Relaxed surfaces of USrO4 (R-3m)

Miller indices refer to the conventional cell with roughly a = 4.0 Å, c = 18.4 Å. A slab's termination, or an adsorbate's site, needn't be the most stable one. Unless it was free, the lattice is the bulk crystal's, which may come from another functional.

A (01-12) slab (20 O, 5 Sr and 5 U atoms), relaxed in r2SCAN:
30
Lattice="3.9208 0 0 0 6.5864 0 0 0 29.9632" pbc="T T F"
O 0 6.221 7.742
O 1.96 3.712 7.858
Sr 0 2.177 8.517
U 1.96 5.469 8.66
O 1.96 0.755 9.276
O 0 4.557 9.547
O 1.96 5.146 10.906
O 0 2.408 11.078
Sr 1.96 0.979 11.792
U 0 4.254 11.791
O 0 6.104 12.478
O 1.96 3.403 12.676
O 0 3.93 14.085
O 1.96 1.239 14.307
U 1.96 3.085 14.982
Sr 0 6.379 14.982
O 1.96 4.932 15.656
O 0 2.241 15.878
O 1.96 2.768 17.288
O 0 0.067 17.486
U 0 1.917 18.172
Sr 1.96 5.192 18.171
O 0 3.763 18.885
O 1.96 1.025 19.058
O 0 1.614 20.416
O 1.96 5.416 20.687
U 1.96 0.702 21.303
Sr 0 3.994 21.446
O 1.96 2.459 22.105
O 0 6.536 22.222

A (10-17) slab (40 O, 10 Sr and 10 U atoms), relaxed in r2SCAN with the first 22 atoms held:
60
Lattice="7.8416 0 0 -1.9604 10.0513 0 0 0 25.9442" pbc="T T F"
O 0 1.212 11.419
O 3.921 1.212 11.419
Sr 0 3.687 11.927
Sr 3.921 3.687 11.927
O 0 9.461 11.889
O 3.921 9.461 11.889
O 1.96 7.965 11.966
O 5.881 7.965 11.966
O 0 6.162 12.436
O 3.921 6.162 12.436
U 0 0 12.972
U 3.921 0 12.972
O 1.96 3.889 13.509
O 5.881 3.889 13.509
O 0 2.086 13.978
O 3.921 2.086 13.978
Sr 1.96 6.364 14.017
Sr 5.881 6.364 14.017
O 1.96 0.59 14.055
O 5.881 0.59 14.055
O 1.96 8.839 14.525
O 5.881 8.839 14.525
O 2.272 5.723 7.325
O 5.548 5.79 7.284
Sr 6.002 8.249 7.874
O 3.971 3.464 8.208
O -0.049 4.268 8.411
O -0.023 0.396 8.477
U 2.113 4.626 8.739
U 5.728 4.64 8.731
O 0.167 8.557 9.339
O 3.884 8.379 9.361
Sr 1.826 0.919 9.749
Sr 5.997 0.9 9.751
O 6.193 6.582 9.825
O 3.935 5.418 9.867
O 1.57 6.283 10.063
O 1.932 3.422 10.275
O 5.926 3.472 10.321
U 3.923 7.363 10.932
U 0.039 7.453 10.921
U 1.922 2.598 15.024
U 5.879 2.688 15.013
O 3.876 6.58 15.623
O 0.028 6.63 15.669
O 0.39 3.768 15.881
O 3.609 3.47 16.119
O 5.867 4.633 16.077
Sr 0.134 9.132 16.196
Sr 3.805 9.151 16.193
O 1.794 1.495 16.606
O 5.918 1.672 16.583
U -0.152 5.425 17.206
U 4.074 5.411 17.213
O 2.01 5.783 17.533
O 1.983 9.655 17.467
O 5.831 6.587 17.736
Sr 3.8 1.802 18.07
O -0.311 4.328 18.619
O 4.254 4.262 18.661

A (01-15) slab (40 O, 10 Sr and 10 U atoms), relaxed in r2SCAN:
60
Lattice="7.8416 0 0 1.9604 8.3835 0 0 0 28.1005" pbc="T T F"
O 1.979 4.176 7.675
O 5.984 4.189 7.667
Sr 7.884 2.796 7.81
O 3.727 6.562 8.509
O 7.533 6.565 8.509
U 2.087 5.391 9.128
U 5.895 5.441 9.098
O 7.924 4.293 9.58
O 4.001 4.363 9.661
O 7.821 1.631 9.971
O 3.904 1.629 10.19
Sr 1.926 0.026 10.305
Sr 5.826 0.004 10.29
O 1.921 6.836 10.454
O 5.799 6.848 10.478
O 5.975 4.148 11.075
O 1.999 4.16 11.07
U 3.949 3.036 11.51
U 7.852 3.027 11.513
O 1.889 1.886 12
O 5.92 1.872 12.001
O 3.911 7.666 12.723
O 7.859 7.661 12.718
Sr 1.969 6.059 12.831
Sr 5.9 6.062 12.827
O 3.955 4.462 12.862
O 7.875 4.461 12.883
O 3.912 1.837 13.496
O 7.83 1.838 13.551
U 1.96 0.722 14.05
U 5.881 0.722 14.05
O 5.893 7.99 14.55
O 1.969 7.992 14.605
O 1.926 5.366 15.238
O 5.848 5.368 15.217
Sr 3.913 3.769 15.269
Sr 7.822 3.767 15.274
O 1.97 2.162 15.377
O 5.863 2.167 15.382
O 3.992 7.943 16.101
O 7.803 7.956 16.099
U 1.932 6.793 16.591
U 5.871 6.801 16.588
O 3.883 5.668 17.03
O 7.748 5.681 17.026
O 3.96 2.992 17.646
O 7.924 2.98 17.622
Sr 1.995 1.419 17.795
Sr 5.936 1.441 17.811
O 1.977 8.2 17.911
O 5.902 8.198 18.13
O 1.88 5.465 18.439
O 5.798 5.536 18.52
U 3.794 4.438 18.972
U 7.828 4.387 19.002
O 2.154 3.267 19.592
O 6.189 3.264 19.591
Sr 5.839 7.033 20.29
O 7.739 5.639 20.434
O 3.902 5.652 20.425

A (10-11) slab (40 O, 10 Sr and 10 U atoms), relaxed in r2SCAN with the first 30 atoms held:
60
Lattice="6.5864 0 0 2.334 7.4862 0 0 0 32.1202" pbc="T T F"
O 3.017 1.113 12.365
O 4.184 4.856 12.365
U 1.167 1.69 12.72
U 2.334 5.433 12.72
O 5.903 2.266 13.075
O 7.07 6.01 13.075
O 1.484 3.644 13.922
O 2.651 7.387 13.922
Sr 4.46 0.663 14.39
Sr 5.627 4.406 14.39
O 2.017 1.425 14.858
O 3.184 5.168 14.858
O 4.184 2.802 15.705
O 5.351 6.546 15.705
U 2.334 3.379 16.06
U 3.501 7.122 16.06
O 5.903 0.213 16.415
O 7.07 3.956 16.415
O 1.484 1.591 17.262
O 2.651 5.334 17.262
Sr 5.627 2.353 17.73
Sr 6.794 6.096 17.73
O 3.184 3.114 18.198
O 4.351 6.857 18.198
O 4.184 0.749 19.045
O 5.351 4.492 19.045
U 2.334 1.326 19.4
U 3.501 5.069 19.4
O 7.07 1.903 19.755
O 8.237 5.646 19.755
O 6.778 3.517 7.648
Sr 4.449 4.752 7.837
O 1.958 5.76 8.177
O 2.939 3.247 8.912
O 4.152 6.927 8.998
U 7.684 3.865 9.332
U 2.324 7.377 9.443
O 4.775 0.496 9.664
O 5.783 4.444 9.819
O 6.944 1.902 10.238
O 8.079 5.694 10.647
Sr 4.396 2.688 10.909
Sr 5.608 6.515 11.033
O 1.958 3.44 11.515
O 3.183 7.26 11.545
O 2.709 3.318 20.605
O 3.818 6.985 20.575
Sr 5.646 0.243 21.088
Sr 6.858 4.071 21.211
O 3.175 1.064 21.473
O 4.31 4.857 21.882
O 5.472 2.314 22.301
O 6.479 6.263 22.457
U 4.678 6.867 22.677
U 3.571 2.893 22.788
O 2.85 7.317 23.122
O 1.729 3.511 23.208
O 2.71 0.998 23.943
Sr 6.805 2.006 24.283
O 4.476 3.242 24.472

A (10-14) slab (20 O, 5 Sr and 5 U atoms), relaxed in r2SCAN:
30
Lattice="3.9208 0 0 0 7.6651 0 0 0 28.7859" pbc="T T F"
O 2.029 7.184 7.837
O 0.431 4.837 7.939
U 1.97 5.639 8.925
Sr 1.914 1.679 8.974
O 2.009 3.974 10.009
O 3.878 5.997 10.15
O 3.886 1.604 10.386
O 1.925 7.457 10.513
Sr 0.012 3.832 11.61
U 3.892 0.009 11.661
O 3.914 6.07 12.817
O 1.956 0.271 12.894
O 3.916 1.737 13.153
O 1.963 3.579 13.199
U 1.958 2.003 14.381
Sr 1.958 5.836 14.381
O 1.953 0.427 15.563
O 0 2.269 15.608
O 1.961 3.736 15.868
O 0.002 5.601 15.944
U 0.025 3.997 17.101
Sr 3.905 0.174 17.151
O 1.992 4.215 18.249
O 0.03 2.402 18.376
O 0.038 5.675 18.611
O 1.908 0.032 18.753
Sr 2.003 2.327 19.787
U 1.947 6.032 19.837
O 3.486 6.834 20.822
O 1.888 4.487 20.925
